Relaxed structures: P6/mmm YSi2(10-10) on Fm-3m Pt(100)

1 cell of YSi2(10-10) on 2 of Pt(100), with [1-210] along [001]; the film is strained by −1.0% and −3.2% in the plane and +3.3% along its normal. The learned potential PET-MAD placed the film on the substrate, for up to three pairs of terminations. DFT then relaxed up to 6 Å on each side of the interface, with the rest of the substrate held and the rest of the film rigid, and the same atoms of each slab alone.

The interface (12 Pt, 8 Si and 4 Y atoms), relaxed in r2SCAN+rVV10:
24
Lattice="2.7828 2.7828 0 -2.7828 2.7828 0 0 0 38.4" pbc="T T F"
Pt -1.391 1.393 7.095
Pt 1.392 1.393 7.095
Pt 0 2.783 9.007
Pt 2.782 2.782 9.007
Pt 1.39 1.391 10.968
Pt 1.39 4.174 10.968
Pt 0 0 12.893
Pt 0 2.783 12.888
Pt -1.389 1.392 14.841
Pt -1.39 4.174 14.863
Pt -2.778 2.783 16.937
Pt 0.004 2.783 16.941
Si -1.387 4.175 18.227
Y -1.386 1.392 19.468
Si -1.385 4.176 20.557
Si -2.774 2.783 21.893
Y 0.009 2.783 23.128
Si -2.774 2.784 24.321
Si -1.381 4.173 25.582
Y -1.382 1.391 26.689
Si -1.382 4.173 27.909
Si 0.005 0.004 29.176
Y 0.008 2.783 30.353
Si -2.777 2.778 31.464

The strained slab of P6/mmm YSi2(10-10) alone (8 Si and 4 Y atoms), relaxed in r2SCAN+rVV10:
12
Lattice="2.7828 2.7828 0 -2.7828 2.7828 0 0 0 26.88" pbc="T T F"
Si -1.377 4.177 6.867
Y -1.377 1.395 7.993
Si -1.378 4.178 9.145
Si -2.767 2.785 10.439
Y 0.016 2.785 11.655
Si -2.768 2.785 12.808
Si -1.375 4.175 14.07
Y -1.376 1.392 15.176
Si -1.376 4.174 16.397
Si -2.772 2.788 17.663
Y 0.014 2.784 18.84
Si -2.771 2.779 19.951
